Relaxed structures: I4/mcm CoSn2(100) on Pm-3m CuAu3(110)

2 cells of CoSn2(100) on 3 of CuAu3(110), with [001] along [1-10]; the film is strained by +4.4% and −4.6% in the plane and +0.3% along its normal. The learned potential PET-MAD placed the film on the substrate, for up to three pairs of terminations. DFT then relaxed up to 6 Å on each side of the interface, with the rest of the substrate held and the rest of the film rigid, and the same atoms of each slab alone.

The interface (45 Au, 16 Co, 15 Cu and 32 Sn atoms), relaxed in r2SCAN+rVV10:
108
Lattice="0 5.6551 0 -11.9963 0 0 0 0 40.32" pbc="T T F"
Au -9.993 4.532 7.043
Au -5.995 4.532 7.043
Au -1.996 4.532 7.043
Au -11.994 2.819 8.138
Au -7.995 2.819 8.138
Au -3.996 2.819 8.138
Cu -11.993 5.654 8.271
Cu -7.994 5.654 8.271
Cu -3.995 5.654 8.271
Au -9.995 1.325 9.384
Au -5.996 1.325 9.384
Au -1.998 1.325 9.384
Au -9.997 4.126 9.715
Au -5.999 4.126 9.715
Au -2 4.126 9.715
Au -7.997 0.047 11.012
Au -3.998 0.047 11.012
Au 0.001 0.047 11.012
Cu -7.998 2.774 11.005
Cu -3.999 2.774 11.005
Cu 0 2.774 11.005
Au -9.997 1.414 12.429
Au -5.998 1.414 12.429
Au -1.999 1.414 12.429
Au -9.997 4.241 12.429
Au -5.998 4.241 12.429
Au -1.999 4.241 12.429
Cu -7.998 0 13.843
Cu -3.999 0 13.843
Cu 0 0 13.843
Au -7.998 2.828 13.843
Au -3.999 2.828 13.843
Au 0 2.828 13.843
Au -1.995 1.418 15.239
Au -1.996 4.241 15.242
Au -9.984 1.414 15.265
Au -6.017 1.418 15.263
Au -9.988 4.231 15.274
Au -6.002 4.235 15.259
Au -4.012 0.002 16.617
Cu -11.986 2.85 16.649
Cu -4.017 2.858 16.646
Au -11.994 5.653 16.626
Cu -7.983 2.845 16.677
Au -7.991 5.639 16.653
Au -2.063 1.481 18.031
Au -10.006 1.449 18.075
Au -5.921 1.437 18.113
Au -2.026 4.303 18.089
Au -10.014 4.292 18.197
Au -5.992 4.276 18.158
Cu -7.949 0.075 19.305
Cu -0.126 0.162 19.306
Cu -3.914 0.111 19.427
Au -7.94 2.746 19.48
Au -0.087 2.836 19.451
Au -3.977 2.893 19.526
Sn -10.098 1.593 20.948
Au -2.022 1.433 21.052
Au -5.525 4.586 21.114
Sn -2.068 4.342 21.157
Au -11.253 4.582 21.351
Sn -5.486 1.651 21.533
Sn -8.218 4.449 21.562
Co -3.581 0.16 22.848
Co -3.551 2.999 22.821
Co -9.663 0.203 23.041
Co -9.675 3.025 23.044
Sn -7.61 1.62 23.664
Sn -1.645 1.577 23.824
Sn -5.546 4.409 23.845
Sn -11.589 4.424 23.998
Sn -4.631 1.587 24.816
Sn -2.606 4.413 24.83
Sn -10.658 1.601 24.919
Sn -8.543 4.441 24.895
Co -6.596 0.201 25.865
Co -0.648 0.183 25.897
Co -6.598 3.005 25.86
Co -0.656 3.003 25.896
Sn -8.613 1.6 26.991
Sn -2.615 1.6 26.991
Sn -10.617 4.419 26.99
Sn -4.619 4.419 26.99
Sn -11.611 1.598 28.015
Sn -5.612 1.598 28.015
Sn -7.62 4.421 28.014
Sn -1.622 4.421 28.014
Co -9.615 0.183 29.044
Co -3.617 0.183 29.044
Co -9.617 3.012 29.044
Co -3.619 3.012 29.044
Sn -7.687 1.598 30.07
Sn -1.689 1.598 30.07
Sn -11.544 4.426 30.073
Sn -5.545 4.426 30.073
Sn -10.553 1.598 31.407
Sn -4.554 1.598 31.407
Sn -8.68 4.425 31.41
Sn -2.682 4.425 31.41
Co -6.618 0.185 31.915
Co -0.619 0.185 31.915
Co -6.617 3.011 31.916
Co -0.618 3.011 31.916
Sn -8.188 1.596 33.314
Sn -2.189 1.596 33.314
Sn -11.038 4.428 33.308
Sn -5.04 4.428 33.308

The strained slab of I4/mcm CoSn2(100) alone (16 Co and 32 Sn atoms), relaxed in r2SCAN+rVV10:
48
Lattice="0 5.6551 0 -11.9963 0 0 0 0 25.6" pbc="T T F"
Sn -11.176 1.592 6.94
Sn -5.179 1.592 6.941
Sn -8.06 4.419 6.94
Sn -2.062 4.42 6.94
Co -9.617 0.178 8.334
Co -3.621 0.178 8.334
Co -9.618 3.005 8.334
Co -3.62 3.005 8.333
Sn -7.574 1.592 8.908
Sn -1.576 1.592 8.903
Sn -11.661 4.419 8.905
Sn -5.664 4.418 8.906
Sn -10.699 1.591 10.196
Sn -4.699 1.591 10.197
Sn -8.538 4.42 10.197
Sn -2.54 4.42 10.196
Co -6.618 0.177 11.229
Co -0.62 0.177 11.229
Co -6.619 3.005 11.225
Co -0.621 3.005 11.226
Sn -8.616 1.595 12.294
Sn -2.617 1.595 12.294
Sn -10.62 4.413 12.293
Sn -4.622 4.413 12.293
Sn -11.614 1.593 13.318
Sn -5.615 1.593 13.318
Sn -7.623 4.415 13.318
Sn -1.625 4.415 13.318
Co -9.618 0.178 14.347
Co -3.62 0.178 14.347
Co -9.62 3.007 14.347
Co -3.622 3.007 14.347
Sn -7.69 1.593 15.373
Sn -1.692 1.593 15.373
Sn -11.546 4.421 15.376
Sn -5.548 4.421 15.376
Sn -10.555 1.593 16.71
Sn -4.557 1.593 16.71
Sn -8.683 4.42 16.713
Sn -2.684 4.42 16.713
Co -6.62 0.18 17.218
Co -0.622 0.18 17.218
Co -6.619 3.006 17.219
Co -0.621 3.006 17.219
Sn -8.19 1.591 18.617
Sn -2.192 1.591 18.617
Sn -11.041 4.423 18.611
Sn -5.043 4.423 18.611

The interface (45 Au, 16 Co, 15 Cu and 32 Sn atoms), relaxed in r2SCAN+rVV10:
108
Lattice="0 5.6551 0 -11.9963 0 0 0 0 40.32" pbc="T T F"
Au -7.997 5.654 7.142
Au -3.998 5.654 7.142
Au 0.001 5.654 7.142
Cu -11.995 2.828 7.288
Cu -7.996 2.828 7.288
Cu -3.998 2.828 7.288
Au -9.997 1.435 8.315
Au -5.998 1.435 8.315
Au -1.999 1.435 8.315
Au -9.996 4.219 8.317
Au -5.997 4.219 8.317
Au -1.999 4.219 8.317
Cu -8.003 0.001 9.861
Cu -4.004 0.001 9.861
Cu -0.005 0.001 9.861
Au -7.998 2.828 9.898
Au -3.999 2.828 9.898
Au 0 2.828 9.898
Au -9.998 1.402 11.236
Au -5.999 1.402 11.236
Au -2 1.402 11.236
Au -9.998 4.251 11.237
Au -5.999 4.251 11.237
Au -2 4.251 11.237
Au -7.998 0 12.66
Au -3.999 0 12.66
Au 0 0 12.66
Cu -7.998 2.828 12.66
Cu -3.999 2.828 12.66
Cu 0 2.828 12.66
Au -9.997 1.414 14.073
Au -5.998 1.414 14.073
Au -1.999 1.414 14.073
Au -9.997 4.241 14.073
Au -5.998 4.241 14.073
Au -1.999 4.241 14.073
Cu -7.969 0.001 15.484
Cu -4.01 0.001 15.471
Cu 0.001 0.002 15.48
Au -7.971 2.828 15.481
Au -4.011 2.829 15.476
Au -0.003 2.827 15.478
Au -9.968 4.252 16.847
Au -9.967 1.409 16.851
Au -2.013 1.415 16.883
Au -2.01 4.244 16.882
Au -5.99 1.424 16.952
Au -5.992 4.231 16.951
Au -7.934 0 18.345
Au -0.015 0.005 18.28
Cu -4.037 2.828 18.323
Cu -0.053 2.831 18.255
Au -4.019 5.652 18.282
Cu -7.86 2.827 18.375
Au -9.924 1.479 19.606
Au -9.93 4.175 19.599
Au -2.112 1.429 19.74
Au -2.105 4.224 19.738
Au -5.913 1.42 19.898
Au -5.921 4.232 19.898
Sn -0.113 2.822 21.013
Sn -3.968 5.648 21.431
Sn -7.68 2.82 21.476
Sn -10.189 5.649 21.807
Co -5.766 1.403 22.724
Co -5.767 4.239 22.723
Co -11.799 1.427 23.089
Co -11.799 4.218 23.089
Sn -7.787 5.648 23.492
Sn -3.85 2.822 23.633
Sn -1.843 5.65 23.588
Sn -9.766 2.822 23.737
Sn -6.813 2.821 24.712
Sn -4.82 5.65 24.734
Sn -0.95 2.821 24.831
Sn -10.728 5.651 24.919
Co -8.77 1.421 25.815
Co -2.859 1.385 25.804
Co -8.771 4.223 25.811
Co -2.859 4.258 25.801
Sn -10.816 2.826 26.897
Sn -4.818 2.826 26.897
Sn -6.822 5.644 26.896
Sn -0.824 5.644 26.896
Sn -7.816 2.824 27.921
Sn -1.818 2.824 27.921
Sn -9.824 5.646 27.921
Sn -3.825 5.646 27.921
Co -11.818 1.409 28.95
Co -5.82 1.409 28.95
Co -11.82 4.238 28.95
Co -5.822 4.238 28.95
Sn -9.89 2.824 29.976
Sn -3.892 2.824 29.976
Sn -7.749 5.652 29.979
Sn -1.75 5.652 29.979
Sn -6.758 2.824 31.313
Sn -0.759 2.824 31.313
Sn -10.883 5.651 31.316
Sn -4.885 5.651 31.316
Co -8.821 1.411 31.822
Co -2.822 1.411 31.822
Co -8.82 4.237 31.822
Co -2.821 4.237 31.822
Sn -10.391 2.822 33.22
Sn -4.393 2.822 33.22
Sn -7.243 5.654 33.214
Sn -1.245 5.654 33.214

The interface (45 Au, 16 Co, 15 Cu and 32 Sn atoms), relaxed in r2SCAN+rVV10:
108
Lattice="0 5.6551 0 -11.9963 0 0 0 0 40.32" pbc="T T F"
Au -9.996 1.36 7.206
Au -5.997 1.36 7.206
Au -1.999 1.36 7.206
Au -9.996 4.301 7.21
Au -5.997 4.301 7.21
Au -1.998 4.301 7.21
Cu -7.998 0.005 8.483
Cu -3.999 0.005 8.483
Cu 0 0.005 8.483
Au -7.997 2.829 8.516
Au -3.998 2.829 8.516
Au 0.001 2.829 8.516
Au -9.997 1.426 10.013
Au -5.999 1.426 10.013
Au -2 1.426 10.013
Au -9.998 4.231 10.013
Au -5.999 4.231 10.013
Au -2 4.231 10.013
Au -7.997 0.001 11.394
Au -3.998 0.001 11.394
Au 0 0.001 11.394
Cu -7.999 2.83 11.4
Cu -4 2.83 11.4
Cu -0.001 2.83 11.4
Au -9.997 1.414 12.821
Au -5.998 1.414 12.821
Au -1.999 1.414 12.821
Au -9.997 4.241 12.821
Au -5.998 4.241 12.821
Au -1.999 4.241 12.821
Cu -7.998 0 14.235
Cu -3.999 0 14.235
Cu 0 0 14.235
Au -7.998 2.828 14.235
Au -3.999 2.828 14.235
Au 0 2.828 14.235
Au -10.047 1.407 15.608
Au -5.941 1.424 15.632
Au -10.061 4.237 15.635
Au -5.953 4.253 15.597
Au -1.994 1.428 15.7
Au -1.979 4.227 15.708
Au -8 0.001 16.913
Cu -7.999 2.828 16.968
Au -0.06 0.014 17.123
Au -3.924 5.651 17.084
Cu -3.899 2.841 17.159
Cu -0.082 2.816 17.186
Au -6.031 4.242 18.348
Au -9.949 1.41 18.379
Au -5.995 1.418 18.442
Au -9.999 4.23 18.451
Au -2.042 1.419 18.756
Au -1.902 4.259 18.783
Cu -7.999 5.652 19.613
Cu -4.16 5.614 19.741
Cu -11.754 0.038 19.838
Au -7.991 2.833 19.799
Au -4.152 2.969 19.942
Au -11.794 2.674 20.006
Sn -6.278 4.365 21.209
Sn -9.639 1.309 21.297
Sn -3.205 1.279 21.717
Sn -0.936 4.357 21.684
Co -11.081 2.821 22.795
Co -5.022 2.826 22.809
Co -11.057 5.647 22.844
Co -5.053 0 22.901
Sn -7.046 1.436 23.55
Sn -1.044 1.428 23.642
Sn -9.103 4.214 23.619
Sn -3.065 4.215 23.658
Sn -10.019 1.417 24.744
Sn -6.112 4.218 24.744
Sn -4.034 1.419 24.804
Sn -0.086 4.232 24.783
Co -8.063 5.649 25.733
Co -8.062 2.818 25.756
Co -2.057 2.822 25.785
Co -2.056 5.649 25.76
Sn -6.063 1.403 26.857
Sn -0.065 1.403 26.857
Sn -10.057 4.24 26.858
Sn -4.059 4.24 26.858
Sn -9.065 1.405 27.882
Sn -3.066 1.405 27.882
Sn -7.057 4.237 27.882
Sn -1.058 4.237 27.882
Co -11.059 2.822 28.911
Co -5.061 2.822 28.911
Co -11.061 5.651 28.911
Co -5.063 5.651 28.911
Sn -6.99 1.411 29.94
Sn -0.991 1.411 29.94
Sn -9.131 4.237 29.937
Sn -3.133 4.237 29.937
Sn -10.124 1.409 31.277
Sn -4.126 1.409 31.277
Sn -5.998 4.237 31.274
Sn 0 4.237 31.274
Co -8.062 2.824 31.782
Co -2.063 2.824 31.782
Co -8.061 5.651 31.783
Co -2.062 5.651 31.783
Sn -6.484 1.412 33.175
Sn -0.486 1.412 33.175
Sn -9.632 4.235 33.181
Sn -3.634 4.235 33.181
